Relaxed crystal structures

La5Ge3N (I4/mcm), relaxed in r2SCAN+rVV10:
{"group": "I4/mcm", "cell": {"a": 8.292, "c": 14.234}, "sites": [["La", "4c", 0, 0, 0], ["La", "16l", 0.1565, 0.6565, 0.1475], ["Ge", "4a", 0, 0, 0.25], ["Ge", "8h", 0.3594, 0.8594, 0], ["N", "4b", 0, 0.5, 0.25]]}

Sr3Zn4Ge4 (Immm), relaxed in r2SCAN+rVV10:
{"group": "Immm", "cell": {"a": 4.302, "b": 4.45, "c": 25.287}, "sites": [["Sr", "2a", 0, 0, 0], ["Sr", "4j", 0.5, 0, 0.1492], ["Zn", "4i", 0, 0, 0.2507], ["Zn", "4j", 0.5, 0, 0.4044], ["Ge", "4i", 0, 0, 0.4502], ["Ge", "4j", 0.5, 0, 0.3063]]}

Sr3Cu4Ge4 (Immm), relaxed in r2SCAN+rVV10:
{"group": "Immm", "cell": {"a": 4.261, "b": 4.365, "c": 24.335}, "sites": [["Sr", "2a", 0, 0, 0], ["Sr", "4j", 0.5, 0, 0.1508], ["Cu", "4i", 0, 0, 0.2494], ["Cu", "4j", 0.5, 0, 0.4013], ["Ge", "4i", 0, 0, 0.4486], ["Ge", "4j", 0.5, 0, 0.3007]]}

Sr3Zn4Ge4 (Immm), relaxed in r2SCAN:
{"group": "Immm", "cell": {"a": 4.319, "b": 4.499, "c": 25.322}, "sites": [["Sr", "2a", 0, 0, 0], ["Sr", "4j", 0.5, 0, 0.1497], ["Zn", "4i", 0, 0, 0.2506], ["Zn", "4j", 0.5, 0, 0.4042], ["Ge", "4i", 0, 0, 0.4501], ["Ge", "4j", 0.5, 0, 0.3061]]}

Ca2Pd3Cu (R-3m), relaxed in r2SCAN+rVV10:
{"group": "R-3m", "cell": {"a": 5.479, "c": 12.423}, "sites": [["Ca", "6c", 0, 0, 0.373], ["Pd", "9d", 0.5, 0, 0.5], ["Cu", "3a", 0, 0, 0]]}

AuIn2 (Fm-3m), relaxed in r2SCAN+rVV10:
{"group": "Fm-3m", "cell": {"a": 6.526}, "sites": [["Au", "4a", 0, 0, 0], ["In", "8c", 0.25, 0.25, 0.25]]}

AuCd3 (P63cm), relaxed in r2SCAN+rVV10:
{"group": "P6_3cm", "cell": {"a": 8.164, "c": 8.475}, "sites": [["Au", "6c", 0.3294, 0, 0], ["Cd", "2a", 0, 0, 0.0794], ["Cd", "4b", "1/3", "2/3", 0.4532], ["Cd", "6c", 0.2972, 0, 0.3293], ["Cd", "6c", 0.3648, 0, 0.6703]]}

AuCd3 (P-3c1), relaxed in r2SCAN+rVV10:
{"group": "P-3c1", "cell": {"a": 8.143, "c": 8.515}, "sites": [["Au", "6f", 0.3392, 0, 0.25], ["Cd", "2a", 0, 0, 0.25], ["Cd", "4d", "1/3", "2/3", 0.1709], ["Cd", "12g", 0.0432, 0.3584, 0.9209]]}

Ca11Cu4In9 (Cmmm), relaxed in r2SCAN+rVV10:
{"group": "Cmmm", "cell": {"a": 14.811, "b": 22.248, "c": 3.649}, "sites": [["Ca", "2a", 0, 0, 0], ["Ca", "4g", 0.3114, 0, 0], ["Ca", "4i", 0, 0.1619, 0], ["Ca", "4i", 0, 0.3758, 0], ["Ca", "8p", 0.2363, 0.1742, 0], ["Cu", "8q", 0.1561, 0.3964, 0.5], ["In", "2c", 0.5, 0, 0.5], ["In", "8q", 0.1016, 0.2709, 0.5], ["In", "8q", 0.154, 0.0692, 0.5]]}
